Relaxed crystal structures

Fe2Co5Si (R-3m), relaxed in revTPSS:
{"group": "R-3m", "cell": {"a": 3.912, "c": 19.347}, "sites": [["Si", "3a", 0, 0, 0], ["Co", "6c", 0, 0, 0.1225], ["Fe", "6c", 0, 0, 0.2475], ["Co", "6c", 0, 0, 0.3728], ["Co", "3b", 0, 0, 0.5]]}
